Relaxed point defects in SrNiO2 (Pnma)

Each is one defect in a periodic cell, named by the atoms that it adds and removes. Nearby atoms may have rearranged, and its site needn't be the most stable one. Unless it was free, the lattice is the bulk crystal's, which may come from another functional.

One O vacancy (Ni16O31Sr16, charge +1, atomic moments summing to 1.1 μB), loosely relaxed in r2SCAN:
63
Lattice="0 5.6465 -8.3205 0 5.6465 8.3205 10.0425 5.6465 0" pbc="T T T"
Sr 1.553 7.029 -7.562
O 8.356 11.116 -6.853
Ni 9.654 9.9 -6.274
Ni 7.116 9.863 -6.229
O 0.855 5.535 -5.653
O 5.841 8.622 -5.653
Sr 4.102 7.017 -4.954
Sr 8.936 12.626 -4.939
Sr 0.959 4.249 -3.366
Sr 5.953 9.871 -3.356
O 4.139 5.808 -2.686
O 4.139 8.302 -2.696
O 9.161 8.31 -2.697
O 4.136 11.457 -2.691
O 9.163 11.458 -2.689
O 9.163 13.956 -2.718
Ni 0.365 7.067 -2.072
Ni 2.871 7.061 -2.11
Ni 5.381 7.058 -2.057
Ni 7.892 7.062 -2.107
Ni 5.385 12.701 -2.057
Ni 7.896 12.705 -2.106
O 1.629 2.666 -1.483
O 1.624 5.822 -1.469
O 6.65 5.813 -1.475
O 1.632 8.314 -1.473
O 6.65 8.309 -1.471
O 6.657 11.453 -1.478
O 6.652 13.946 -1.47
Sr 3.443 4.241 -0.811
Sr 3.497 9.876 -0.801
Sr 8.501 9.877 -0.814
Sr 1.566 7.092 0.797
Sr 6.569 7.056 0.774
Sr 6.581 12.682 0.789
O 3.272 2.98 1.514
O 3.396 5.509 1.451
O 8.532 8.603 1.483
O 3.398 8.653 1.498
O 3.432 11.128 1.477
O 8.425 11.128 1.456
O 8.39 14.283 1.482
Ni 9.787 9.883 2.036
Ni 4.574 4.222 2.079
Ni 2.064 4.262 2.096
Ni 2.154 9.912 2.107
Ni 4.709 9.869 2.053
Ni 7.263 9.852 2.122
O 0.875 5.473 2.741
O 5.854 5.458 2.676
O 5.968 8.615 2.686
O 0.87 8.671 2.672
O 5.97 11.093 2.685
Sr 4.088 7.074 3.365
Sr 9.076 12.728 3.362
Sr 0.947 4.279 5.04
Sr 5.985 9.877 4.976
O 4.144 8.305 5.635
O 9.161 11.462 5.635
Ni 2.875 7.063 6.213
Ni 0.36 7.069 6.26
O 1.632 5.818 6.864
Sr 8.459 9.875 7.518

One Sr vacancy (Ni16O32Sr15, charge -2), loosely relaxed in r2SCAN:
63
Lattice="0 5.6465 -8.3205 0 5.6465 8.3205 10.0425 5.6465 0" pbc="T T T"
O 8.416 11.104 -6.839
Ni 9.708 9.858 -6.269
Ni 7.184 9.87 -6.194
O 0.932 5.408 -5.601
O 5.896 8.626 -5.608
Sr 3.817 7.061 -5.064
Sr 9.314 12.705 -5.113
Sr 0.899 4.24 -3.395
Sr 5.948 9.847 -3.338
O 4.105 5.811 -2.654
O 4.103 8.307 -2.655
O 9.094 8.316 -2.713
O 4.191 11.454 -2.688
O 9.152 11.459 -2.722
O 9.152 13.951 -2.723
Ni 0.339 7.059 -2.068
Ni 2.843 7.058 -2.085
Ni 7.853 7.059 -2.101
Ni 7.901 12.705 -2.128
Ni 5.349 7.06 -2.028
Ni 5.415 12.706 -2.042
O 1.623 2.662 -1.676
O 1.589 5.804 -1.46
O 1.589 8.313 -1.46
O 6.679 11.451 -1.459
O 6.679 13.96 -1.459
O 6.63 5.811 -1.435
O 6.63 8.308 -1.436
Sr 3.334 4.116 -0.772
Sr 8.507 9.865 -0.795
Sr 3.333 10.002 -0.772
Sr 1.607 7.059 0.799
Sr 6.588 7.059 0.836
Sr 6.557 12.707 0.819
O 3.438 5.52 1.449
O 3.439 8.597 1.449
O 3.454 3.055 1.488
O 8.414 8.661 1.481
O 3.454 11.063 1.489
O 8.41 11.146 1.454
O 8.411 14.265 1.455
Ni 9.707 9.906 2.05
Ni 2.184 4.26 2.101
Ni 4.693 4.265 2.065
Ni 2.186 9.856 2.102
Ni 4.693 9.853 2.066
Ni 7.182 9.895 2.125
O 0.93 3.063 2.72
O 0.893 5.523 2.665
O 5.952 5.495 2.735
O 0.894 8.594 2.666
O 5.952 8.623 2.735
O 5.895 11.139 2.712
Sr 9.097 12.706 3.348
Sr 4.105 7.058 3.367
Sr 0.9 4.232 4.927
Sr 5.949 9.918 4.983
O 4.19 8.31 5.632
O 9.095 11.449 5.608
Ni 2.88 7.059 6.134
Ni 0.338 7.06 6.201
O 1.623 5.812 6.648
Sr 8.507 9.899 7.527

One Ni vacancy (Ni15O32Sr16, charge -2), loosely relaxed in r2SCAN:
63
Lattice="0 5.6465 -8.3205 0 5.6465 8.3205 10.0425 5.6465 0" pbc="T T T"
Sr 1.581 7.058 -7.511
O 8.424 11.118 -6.89
Ni 9.697 9.885 -6.266
Ni 7.185 9.884 -6.233
O 0.885 5.497 -5.619
O 5.927 8.65 -5.598
Sr 4.111 7.057 -4.908
Sr 9.019 12.701 -4.943
Sr 0.824 4.44 -3.256
Sr 6.124 9.97 -3.347
O 8.669 11.28 -2.975
O 8.67 14.123 -2.974
O 4.186 5.81 -2.695
O 4.186 8.301 -2.696
O 9.187 8.303 -2.662
O 4.155 11.458 -2.725
Ni 7.765 12.701 -2.155
Ni 2.852 7.057 -2.087
Ni 5.408 7.056 -2.063
Ni 7.919 7.057 -2.092
Ni 5.334 12.702 -1.983
O 1.651 2.66 -1.481
O 6.681 5.798 -1.466
O 6.68 8.315 -1.466
O 1.764 5.715 -1.404
O 1.763 8.396 -1.402
O 6.56 11.455 -1.325
O 6.562 13.949 -1.326
Sr 3.534 4.221 -0.831
Sr 3.532 9.889 -0.835
Sr 8.472 9.95 -0.835
Sr 8.471 15.455 -0.833
Sr 1.528 7.055 0.65
Sr 6.611 7.055 0.774
Sr 6.588 12.703 0.862
O 8.423 8.641 1.43
O 3.41 2.975 1.506
O 3.398 5.473 1.483
O 3.398 8.639 1.483
O 3.41 11.137 1.505
O 8.436 11.136 1.487
O 8.436 14.269 1.487
Ni 2.161 4.227 2.133
Ni 4.673 4.236 2.072
Ni 2.16 9.885 2.131
Ni 4.672 9.876 2.072
Ni 7.184 9.875 2.087
Ni 9.698 9.873 2.053
O 0.885 2.97 2.703
O 0.895 5.463 2.701
O 5.92 5.5 2.663
O 0.896 8.649 2.701
O 5.919 8.613 2.664
O 5.926 11.109 2.722
Sr 4.04 7.055 3.352
Sr 9.203 12.703 3.383
Sr 6.123 9.789 4.977
Sr 0.828 4.025 5.067
O 4.155 8.3 5.595
O 9.187 11.456 5.659
Ni 2.876 7.055 6.187
Ni 0.389 7.056 6.275
O 1.651 5.806 6.841

One interstitial O atom (Ni16O33Sr16, charge -2), loosely relaxed in r2SCAN:
65
Lattice="0 5.6465 -8.3205 0 5.6465 8.3205 10.0425 5.6465 0" pbc="T T T"
O 8.393 11.14 -6.875
Ni 9.665 9.885 -6.318
Ni 7.171 9.884 -6.215
O 0.859 5.499 -5.722
O 5.925 8.631 -5.606
Sr 4.036 7.083 -4.977
Sr 9.103 12.719 -4.967
Sr 0.885 4.239 -3.442
Sr 6.093 9.882 -3.308
O 4.177 5.851 -2.707
O 9.147 8.295 -2.737
O 4.234 8.365 -2.685
O 4.236 11.402 -2.686
O 9.149 11.475 -2.733
O 9.121 13.98 -2.698
Ni 2.917 7.128 -2.191
Ni 0.365 7.097 -2.146
Ni 7.901 7.062 -2.085
Ni 7.901 12.707 -2.084
Ni 5.42 7.08 -2.036
Ni 5.42 12.689 -2.036
O 1.683 2.587 -1.753
O 1.681 5.889 -1.741
O 1.628 8.323 -1.5
O 6.665 5.815 -1.435
O 6.692 8.31 -1.419
O 6.693 11.459 -1.418
O 6.665 13.954 -1.435
Sr 3.201 4.237 -0.768
Sr 3.427 9.885 -0.798
Sr 8.722 9.884 -0.691
O 0.894 4.224 0.234
Sr 1.436 1.69 0.705
Sr 1.45 6.797 0.713
Sr 6.568 7.085 0.823
Sr 6.565 12.682 0.825
O 3.373 8.623 1.445
O 3.375 11.143 1.445
O 8.393 14.274 1.445
O 3.423 2.986 1.494
O 3.424 5.488 1.492
O 8.382 8.628 1.562
O 8.382 11.14 1.56
Ni 2.128 9.885 2.036
Ni 4.684 4.236 2.07
Ni 4.624 9.883 2.057
Ni 2.184 4.238 2.213
Ni 7.14 9.884 2.165
Ni 9.679 9.884 2.177
O 0.859 8.624 2.598
O 5.925 5.489 2.714
O 5.859 8.634 2.719
O 5.857 11.133 2.719
O 0.909 2.975 2.822
O 0.908 5.501 2.819
Sr 4.039 7.037 3.342
Sr 9.103 12.696 3.353
Sr 0.925 4.238 4.963
Sr 5.934 9.886 5.002
O 4.179 8.271 5.61
O 9.119 11.435 5.622
Ni 2.917 6.994 6.123
Ni 0.364 7.027 6.168
O 1.627 5.8 6.816
Sr 8.475 9.885 7.516

One interstitial O atom (Ni16O33Sr16, charge -1, atomic moments summing to 2.9 μB), loosely relaxed in r2SCAN:
65
Lattice="0 5.6465 -8.3205 0 5.6465 8.3205 10.0425 5.6465 0" pbc="T T T"
O 8.373 11.133 -6.864
Ni 9.652 9.885 -6.321
Ni 7.155 9.884 -6.204
O 0.855 5.491 -5.726
O 5.894 8.639 -5.598
Sr 4.016 7.065 -4.965
Sr 9.127 12.712 -4.987
Sr 0.884 4.237 -3.453
Sr 6.047 9.883 -3.32
O 4.157 5.839 -2.703
O 4.182 8.345 -2.689
O 9.146 8.299 -2.731
O 4.183 11.423 -2.69
O 9.146 11.468 -2.731
O 9.128 13.976 -2.715
Ni 2.89 7.098 -2.158
Ni 0.352 7.084 -2.123
Ni 5.401 7.076 -2.05
Ni 7.893 7.059 -2.106
Ni 5.401 12.692 -2.051
Ni 7.893 12.708 -2.106
O 1.644 2.623 -1.666
O 1.644 5.852 -1.666
O 6.652 5.816 -1.461
O 1.623 8.306 -1.48
O 6.652 13.952 -1.461
O 6.68 8.311 -1.444
O 6.679 11.457 -1.444
Sr 3.285 4.237 -0.843
Sr 3.435 9.884 -0.798
Sr 8.644 9.883 -0.73
O 0.924 4.237 0.533
Sr 1.494 1.559 0.74
Sr 1.494 6.916 0.742
Sr 6.541 7.07 0.814
Sr 6.541 12.698 0.815
O 3.455 2.99 1.425
O 3.455 5.485 1.426
O 3.373 8.623 1.444
O 3.374 11.147 1.444
O 8.336 8.592 1.51
O 8.338 11.176 1.51
O 8.374 14.282 1.456
Ni 2.126 9.885 2.036
Ni 9.753 9.883 2.039
Ni 2.199 4.237 2.098
Ni 4.679 4.238 2.061
Ni 4.628 9.885 2.056
Ni 7.152 9.885 2.142
O 0.855 8.632 2.595
O 5.894 5.482 2.722
O 5.86 8.64 2.71
O 5.86 11.13 2.71
O 1.099 2.911 2.898
O 1.098 5.563 2.898
Sr 9.127 12.703 3.334
Sr 4.015 7.058 3.355
Sr 0.959 4.238 5.016
Sr 5.942 9.885 4.977
O 4.157 8.283 5.618
O 9.129 11.438 5.606
Ni 0.352 7.038 6.198
Ni 2.891 7.023 6.162
O 1.624 5.815 6.84
Sr 8.462 9.884 7.512

One interstitial Sr atom (Ni16O32Sr17, charge +2), loosely relaxed in r2SCAN:
65
Lattice="0 5.6465 -8.3205 0 5.6465 8.3205 10.0425 5.6465 0" pbc="T T T"
Sr 2.404 7.057 -7.612
O 8.367 11.129 -6.857
O 3.684 8.735 -6.818
Ni 9.744 9.894 -6.355
Ni 7.24 9.887 -6.104
O 0.993 5.532 -6.004
O 5.998 8.675 -5.474
Sr 4.214 7.057 -4.84
Sr 0.874 4.305 -3.425
Sr 5.971 9.883 -3.246
O 4.131 5.819 -2.658
O 4.13 8.299 -2.658
O 9.128 8.314 -2.673
O 9.04 11.465 -2.694
O 9.041 13.945 -2.694
O 4.116 11.454 -2.616
Ni 0.28 7.058 -2.095
Ni 2.828 7.058 -2.119
Ni 5.367 7.06 -2.01
Ni 7.878 7.06 -2.034
Ni 7.812 12.705 -1.993
Ni 5.326 12.704 -1.935
O 1.589 2.662 -1.47
O 1.566 5.821 -1.522
O 1.565 8.295 -1.521
O 6.63 5.822 -1.392
O 6.629 8.296 -1.39
O 6.582 11.467 -1.334
O 6.581 13.942 -1.332
Sr 3.433 4.309 -0.831
Sr 3.433 9.806 -0.83
Sr 8.406 9.976 -0.793
Sr 8.407 15.435 -0.793
Sr 9.735 7.059 0.563
Sr 1.613 7.058 0.786
Sr 6.062 7.058 0.809
Sr 6.574 12.703 0.93
O 3.569 5.558 1.498
O 3.57 8.557 1.499
O 8.366 8.634 1.464
O 3.684 11.026 1.503
O 8.431 11.126 1.528
O 8.432 14.283 1.526
Ni 2.287 4.253 2.024
Ni 2.287 9.861 2.026
Ni 9.744 9.867 1.966
Ni 4.817 4.323 2.175
Ni 4.816 9.792 2.177
Ni 7.24 9.875 2.217
O 0.993 2.935 2.316
O 0.958 5.431 2.619
O 0.957 8.684 2.619
O 5.997 11.087 2.848
O 6.06 5.561 2.887
O 6.06 8.554 2.888
Sr 9.139 12.705 3.355
Sr 4.032 7.057 3.487
Sr 8.251 7.058 3.524
Sr 0.873 4.164 4.896
Sr 5.97 9.879 5.075
O 9.128 11.451 5.648
O 4.115 8.307 5.705
Ni 0.356 7.059 6.185
Ni 2.836 7.057 6.219
O 1.588 5.807 6.849

One interstitial Sr atom (Ni16O32Sr17, charge +1, atomic moments summing to 1 μB), loosely relaxed in r2SCAN:
65
Lattice="0 5.6465 -8.3205 0 5.6465 8.3205 10.0425 5.6465 0" pbc="T T T"
Sr 2.402 7.055 -7.587
O 3.766 8.699 -6.867
O 8.368 11.12 -6.862
Ni 9.75 9.886 -6.352
Ni 7.254 9.883 -6.095
O 0.95 5.562 -5.977
O 6.018 8.669 -5.448
Sr 4.217 7.056 -4.849
Sr 0.868 4.309 -3.451
Sr 5.953 9.887 -3.246
O 4.122 5.817 -2.664
O 4.121 8.3 -2.665
O 9.113 8.314 -2.659
O 9.029 11.464 -2.69
O 9.03 13.945 -2.691
O 4.104 11.457 -2.625
Ni 0.271 7.058 -2.092
Ni 2.82 7.058 -2.126
Ni 5.355 7.059 -2.017
Ni 7.863 7.059 -2.02
Ni 7.801 12.705 -1.995
Ni 5.315 12.705 -1.943
O 1.579 2.662 -1.468
O 1.56 5.823 -1.526
O 1.559 8.293 -1.527
O 6.612 5.819 -1.388
O 6.611 8.299 -1.387
O 6.572 11.467 -1.334
O 6.571 13.942 -1.333
Sr 3.421 4.306 -0.822
Sr 3.422 9.809 -0.821
Sr 8.401 9.969 -0.785
Sr 8.401 15.439 -0.786
Sr 9.748 7.057 0.607
Sr 1.636 7.062 0.818
Sr 5.999 7.059 0.812
Sr 6.534 12.703 0.934
O 3.66 5.583 1.433
O 3.666 8.53 1.428
O 3.773 11.065 1.45
O 8.37 8.642 1.459
O 8.428 11.133 1.516
O 8.427 14.275 1.515
Ni 2.315 4.246 2.03
Ni 2.316 9.87 2.032
Ni 9.752 9.876 1.968
Ni 4.846 4.316 2.159
Ni 4.848 9.799 2.159
Ni 7.257 9.878 2.228
O 0.955 2.911 2.343
O 0.935 5.458 2.648
O 0.931 8.655 2.652
O 6.076 5.563 2.901
O 6.078 8.552 2.903
O 6.021 11.092 2.874
Sr 9.114 12.705 3.354
Sr 4.007 7.06 3.467
Sr 8.252 7.057 3.511
Sr 0.867 4.161 4.872
Sr 5.954 9.874 5.074
O 4.104 8.306 5.697
O 9.113 11.451 5.662
Ni 0.339 7.06 6.205
Ni 2.825 7.058 6.222
O 1.579 5.808 6.852

One interstitial Ni atom (Ni17O32Sr16, charge +2), loosely relaxed in r2SCAN:
65
Lattice="0 5.6465 -8.3205 0 5.6465 8.3205 10.0425 5.6465 0" pbc="T T T"
Sr 1.422 6.972 -7.478
O 8.351 11.113 -6.785
Ni 7.057 9.864 -6.264
Ni 9.621 9.872 -6.198
O 5.713 8.63 -5.787
O 0.836 5.474 -5.582
Sr 3.994 7.025 -4.984
Sr 9.093 12.701 -4.909
Sr 5.911 9.855 -3.399
Sr 1.025 4.253 -3.349
O 4.18 5.751 -2.739
O 4.083 8.227 -2.679
O 9.151 11.442 -2.654
O 4.116 11.482 -2.695
O 9.169 8.297 -2.63
O 9.211 13.92 -2.62
Ni 5.384 7.03 -2.101
Ni 7.904 7.038 -2.079
Ni 5.4 12.691 -2.099
Ni 7.899 12.698 -2.087
Ni 2.891 6.93 -2.037
Ni 0.36 6.983 -1.98
O 1.694 2.757 -1.471
O 6.639 5.759 -1.472
O 6.634 8.28 -1.511
O 6.645 11.444 -1.509
O 6.638 13.972 -1.462
O 1.66 8.199 -1.424
O 1.609 5.672 -1.305
Sr 4.694 4.232 -0.864
Sr 3.462 9.861 -0.779
Sr 8.469 9.874 -0.804
Sr 8.544 15.51 -0.75
Ni 2.131 4.137 -0.254
Sr 6.62 7.095 0.803
Sr 6.627 12.64 0.804
Sr 1.457 7.115 0.853
O 3.128 3.109 1.097
O 3.261 5.51 1.37
O 3.337 8.646 1.479
O 8.445 8.629 1.483
O 3.336 11.13 1.477
O 8.442 11.119 1.495
O 8.357 14.274 1.528
Ni 4.508 4.264 1.936
Ni 4.624 9.882 2.026
Ni 2.069 4.276 2.13
Ni 2.102 9.881 2.128
Ni 7.172 9.873 2.055
Ni 9.681 9.877 2.116
O 5.756 5.447 2.603
O 5.883 8.626 2.616
O 5.887 11.124 2.63
O 0.843 8.639 2.743
O 0.894 2.987 2.773
O 0.862 5.482 2.809
Sr 4.007 7.083 3.331
Sr 9.086 12.706 3.418
Sr 6.15 9.868 4.758
Sr 0.999 4.212 5.038
O 4.209 8.323 5.587
O 9.219 11.468 5.71
Ni 0.379 7.092 6.334
Ni 2.934 7.126 6.272
O 1.679 5.876 6.893

One interstitial Ni atom (Ni17O32Sr16, charge +1, atomic moments summing to 1 μB), relaxed in r2SCAN:
65
Lattice="0 5.6465 -8.3205 0 5.6465 8.3205 10.0425 5.6465 0" pbc="T T T"
Sr 1.617 6.982 -7.488
O 8.449 11.115 -6.839
Ni 9.719 9.871 -6.255
Ni 7.212 9.871 -6.19
O 0.918 5.47 -5.604
O 5.953 8.622 -5.581
Sr 4.105 7.032 -4.951
Sr 9.113 12.702 -4.972
Sr 0.957 4.226 -3.361
Sr 5.942 9.872 -3.338
O 4.107 5.773 -2.697
O 4.083 8.263 -2.678
O 9.097 8.272 -2.687
O 4.083 11.481 -2.678
O 9.097 11.472 -2.687
O 9.123 13.958 -2.7
Ni 2.833 7.011 -2.086
Ni 7.835 7.015 -2.105
Ni 7.834 12.727 -2.105
Ni 5.331 7.026 -2.044
Ni 0.298 7.055 -2.036
Ni 5.331 12.717 -2.043
O 1.6 8.283 -1.475
O 6.594 8.262 -1.468
O 6.594 11.48 -1.467
O 1.545 2.664 -1.387
O 1.543 5.791 -1.384
O 6.572 5.752 -1.432
O 6.572 13.99 -1.432
Sr 3.449 9.872 -0.811
Sr 8.367 9.871 -0.838
Sr 8.502 15.517 -0.787
Sr 4.193 4.224 -0.746
Ni 1.294 4.23 -0.357
Sr 6.615 7.048 0.824
Sr 1.616 7.119 0.835
Sr 6.616 12.694 0.824
O 8.449 8.625 1.439
O 8.449 11.116 1.44
O 3.485 2.974 1.462
O 3.485 5.477 1.462
O 3.435 8.634 1.48
O 3.435 11.11 1.48
O 8.449 14.273 1.482
Ni 9.751 9.871 1.938
Ni 2.204 4.225 2.001
Ni 4.709 9.871 2.044
Ni 4.716 4.226 2.117
Ni 2.192 9.872 2.132
Ni 7.224 9.87 2.091
O 0.936 2.984 2.624
O 0.934 5.466 2.624
O 5.953 5.475 2.74
O 0.918 8.628 2.72
O 5.953 8.623 2.678
O 5.954 11.119 2.677
Sr 9.112 12.687 3.349
Sr 4.106 7.064 3.37
Sr 0.949 4.225 4.937
Sr 6.066 9.872 4.883
O 4.109 8.324 5.622
O 9.126 11.432 5.623
Ni 2.834 7.088 6.235
Ni 0.299 7.044 6.286
O 1.601 5.816 6.845

O in place of one Sr atom (Ni16O33Sr15, charge -2), loosely relaxed in r2SCAN:
64
Lattice="0 5.6465 -8.3205 0 5.6465 8.3205 10.0425 5.6465 0" pbc="T T T"
O 8.479 11.077 -6.653
Ni 9.783 9.846 -6.192
Ni 7.231 9.847 -6.135
O 5.922 8.61 -5.6
O 1.016 5.404 -5.543
Sr 3.843 7.061 -5.086
Sr 9.408 12.707 -5.027
Sr 0.945 4.27 -3.36
Sr 5.98 9.886 -3.334
O 9.089 8.321 -2.807
O 4.118 5.812 -2.688
O 4.118 8.309 -2.688
O 4.171 11.463 -2.685
O 9.188 11.457 -2.631
O 9.187 13.961 -2.631
Ni 2.874 7.061 -2.079
Ni 5.36 7.061 -2.077
Ni 7.87 7.062 -2.106
Ni 7.918 12.708 -2.069
Ni 0.373 7.062 -1.999
Ni 5.409 12.707 -2.024
O 1.609 2.662 -1.639
O 6.613 5.812 -1.474
O 6.611 8.31 -1.474
O 1.641 5.806 -1.423
O 1.642 8.318 -1.423
O 6.681 11.452 -1.435
O 6.679 13.964 -1.435
Sr 3.381 4.125 -0.759
Sr 3.384 9.996 -0.758
Sr 8.615 9.715 -0.702
O 8.989 7.072 -0.503
Sr 1.655 7.06 0.822
Sr 6.791 7.06 0.832
Sr 6.636 12.705 0.826
O 3.489 5.519 1.439
O 3.489 8.601 1.439
O 3.498 3.057 1.474
O 3.497 11.064 1.475
O 8.484 11.139 1.488
O 8.484 14.273 1.485
O 8.479 8.688 1.673
Ni 2.251 4.265 2.121
Ni 4.742 4.261 2.058
Ni 2.25 9.853 2.12
Ni 4.741 9.86 2.058
Ni 9.783 9.919 2.133
Ni 7.233 9.919 2.19
O 0.987 5.536 2.715
O 5.994 5.486 2.74
O 0.987 8.584 2.715
O 5.993 8.635 2.741
O 5.921 11.155 2.72
O 1.017 3.068 2.779
Sr 4.167 7.06 3.339
Sr 9.17 12.708 3.314
Sr 0.947 4.204 4.958
Sr 5.977 9.88 4.986
O 9.093 11.449 5.519
O 4.171 8.303 5.635
Ni 2.854 7.06 6.14
Ni 0.282 7.062 6.296
O 1.608 5.814 6.684
Sr 8.61 10.051 7.616

O in place of one Sr atom (Ni16O33Sr15, charge -4, atomic moments summing to 1.9 μB), loosely relaxed in r2SCAN:
64
Lattice="0 5.6465 -8.3205 0 5.6465 8.3205 10.0425 5.6465 0" pbc="T T T"
O 8.694 11.181 -6.956
O 3.637 8.695 -6.584
Ni 7.414 9.95 -6.197
Ni 9.896 9.938 -6.247
O 6.175 8.705 -5.598
O 1.153 5.499 -5.518
Sr 3.117 7.061 -4.838
Sr 0.65 4.331 -3.307
Sr 5.851 9.84 -3.315
O 8.821 8.326 -2.849
O 3.982 11.399 -2.837
O 3.958 5.803 -2.592
O 3.958 8.319 -2.591
O 9.015 11.47 -2.429
O 9.014 13.944 -2.43
Ni 7.634 7.06 -2.143
Ni 5.172 12.707 -2.147
Ni 5.19 7.06 -1.956
Ni 7.7 12.707 -1.961
Ni 0.223 7.061 -1.862
Ni 2.732 7.061 -1.947
O 1.108 2.741 -1.457
O 6.474 5.817 -1.376
O 6.474 8.304 -1.376
O 6.397 11.45 -1.416
O 1.519 5.795 -1.318
O 1.518 8.326 -1.318
Sr 8.3 9.906 -0.755
Sr 3.254 3.929 -0.706
Sr 3.253 10.194 -0.707
O 3.408 12.708 -0.375
Sr 0.763 1.415 0.823
Sr 5.546 12.708 0.839
Sr 1.659 7.061 0.923
Sr 6.821 7.06 0.946
O 8.694 8.585 1.365
O 3.555 5.506 1.527
O 3.554 8.614 1.527
O 8.641 11.04 1.46
O 8.641 14.372 1.458
O 3.637 11.073 1.736
Ni 4.888 4.298 2.146
Ni 4.887 9.823 2.143
Ni 7.413 9.816 2.124
Ni 9.895 9.828 2.076
Ni 2.348 4.276 2.261
Ni 2.347 9.846 2.26
O 6.131 5.535 2.749
O 6.13 8.585 2.748
O 6.174 11.061 2.721
O 1.154 2.976 2.804
O 0.987 5.486 2.793
O 0.987 8.634 2.793
Sr 8.853 12.707 3.225
Sr 4.237 7.06 3.383
Sr 0.652 4.143 5.015
Sr 5.852 9.928 5.004
O 3.983 8.37 5.484
O 8.822 11.442 5.472
Ni 0.008 7.062 6.155
Ni 2.563 7.062 6.225
O 1.108 5.736 6.863
O 6.398 8.318 6.904
Sr 8.299 9.861 7.565

O in place of one Sr atom (Ni16O33Sr15, charge -3, atomic moments summing to 0.9 μB), loosely relaxed in r2SCAN:
64
Lattice="0 5.6465 -8.3205 0 5.6465 8.3205 10.0425 5.6465 0" pbc="T T T"
O 8.692 11.176 -6.966
O 3.639 8.686 -6.588
Ni 9.891 9.936 -6.256
Ni 7.41 9.951 -6.181
O 6.173 8.708 -5.579
O 1.144 5.509 -5.535
Sr 3.116 7.06 -4.827
Sr 0.637 4.375 -3.327
Sr 5.836 9.825 -3.317
O 8.864 8.329 -2.791
O 3.914 11.453 -2.799
O 3.95 5.801 -2.584
O 3.95 8.321 -2.584
O 8.99 11.475 -2.416
O 8.989 13.94 -2.417
Ni 7.659 7.061 -2.116
Ni 5.161 12.706 -2.142
Ni 5.19 7.061 -1.961
Ni 7.674 12.707 -1.965
Ni 0.202 7.061 -1.851
Ni 2.717 7.062 -1.944
O 1.301 2.672 -1.614
O 6.473 5.82 -1.386
O 6.473 8.302 -1.387
O 6.361 11.449 -1.42
O 1.501 5.795 -1.312
O 1.501 8.328 -1.312
Sr 3.283 3.986 -0.687
Sr 8.236 9.935 -0.738
Sr 3.283 10.136 -0.687
O 3.423 12.708 -0.366
Sr 0.741 1.414 0.848
Sr 1.63 7.061 0.927
Sr 6.823 7.061 0.95
Sr 5.577 12.706 0.873
O 8.694 8.59 1.356
O 3.552 5.499 1.526
O 3.551 8.622 1.526
O 8.63 11.045 1.477
O 8.629 14.367 1.475
O 3.639 11.082 1.732
Ni 7.41 9.814 2.14
Ni 9.892 9.831 2.066
Ni 4.884 4.293 2.154
Ni 4.885 9.828 2.151
Ni 2.346 4.266 2.257
Ni 2.344 9.856 2.256
O 6.174 11.058 2.74
O 1.147 2.966 2.787
O 0.988 5.476 2.795
O 6.121 5.535 2.76
O 0.987 8.645 2.794
O 6.12 8.585 2.759
Sr 8.852 12.706 3.246
Sr 4.232 7.061 3.347
Sr 0.637 4.1 4.995
Sr 5.835 9.942 5.002
O 3.914 8.314 5.522
O 8.864 11.44 5.529
Ni 0.072 7.061 6.117
Ni 2.619 7.06 6.175
O 1.301 5.803 6.706
O 6.361 8.318 6.9
Sr 8.237 9.831 7.581

O in place of one Sr atom (Ni16O33Sr15, charge -5, atomic moments summing to 2.9 μB), loosely relaxed in r2SCAN:
64
Lattice="0 5.6465 -8.3205 0 5.6465 8.3205 10.0425 5.6465 0" pbc="T T T"
O 8.594 11.179 -6.981
O 3.594 8.681 -6.622
Ni 7.355 9.928 -6.213
Ni 9.863 9.91 -6.249
O 6.111 8.693 -5.584
O 1.175 5.513 -5.464
Sr 3.163 7.061 -4.824
Sr 0.712 4.301 -3.304
Sr 5.843 9.851 -3.317
O 3.956 11.381 -2.873
O 8.876 8.317 -2.809
O 3.983 5.807 -2.578
O 3.983 8.316 -2.577
O 9.05 11.467 -2.456
O 9.05 13.945 -2.456
Ni 7.671 7.059 -2.134
Ni 5.171 12.707 -2.139
Ni 5.218 7.061 -1.96
Ni 7.733 12.707 -1.993
Ni 0.247 7.059 -1.873
Ni 2.749 7.06 -1.943
O 1.143 2.728 -1.371
O 6.499 5.815 -1.388
O 6.5 8.305 -1.389
O 6.449 11.436 -1.445
O 1.537 5.794 -1.32
O 1.536 8.326 -1.321
Sr 8.337 9.914 -0.759
Sr 3.263 3.922 -0.708
Sr 3.265 10.199 -0.706
O 3.654 12.709 -0.469
Sr 5.721 12.708 0.816
Sr 1.625 7.062 0.919
Sr 6.739 7.06 0.936
Sr 0.572 1.412 0.966
O 8.594 8.588 1.343
O 8.534 11.104 1.44
O 8.534 14.308 1.439
O 3.528 5.5 1.479
O 3.527 8.623 1.48
O 3.593 11.089 1.699
Ni 4.843 4.286 2.121
Ni 4.841 9.837 2.122
Ni 7.354 9.839 2.109
Ni 9.862 9.856 2.073
Ni 2.324 4.274 2.252
Ni 2.324 9.849 2.254
O 6.074 5.525 2.745
O 6.072 8.597 2.745
O 6.11 11.076 2.736
O 1.023 5.531 2.825
O 1.025 8.59 2.827
O 1.175 2.963 2.854
Sr 8.95 12.708 3.242
Sr 4.141 7.061 3.367
Sr 0.712 4.172 5.017
Sr 5.842 9.916 5.004
O 3.958 8.389 5.449
O 8.876 11.448 5.51
Ni 0.051 7.06 6.226
Ni 2.584 7.06 6.254
O 1.145 5.746 6.949
O 6.45 8.331 6.876
Sr 8.338 9.852 7.562
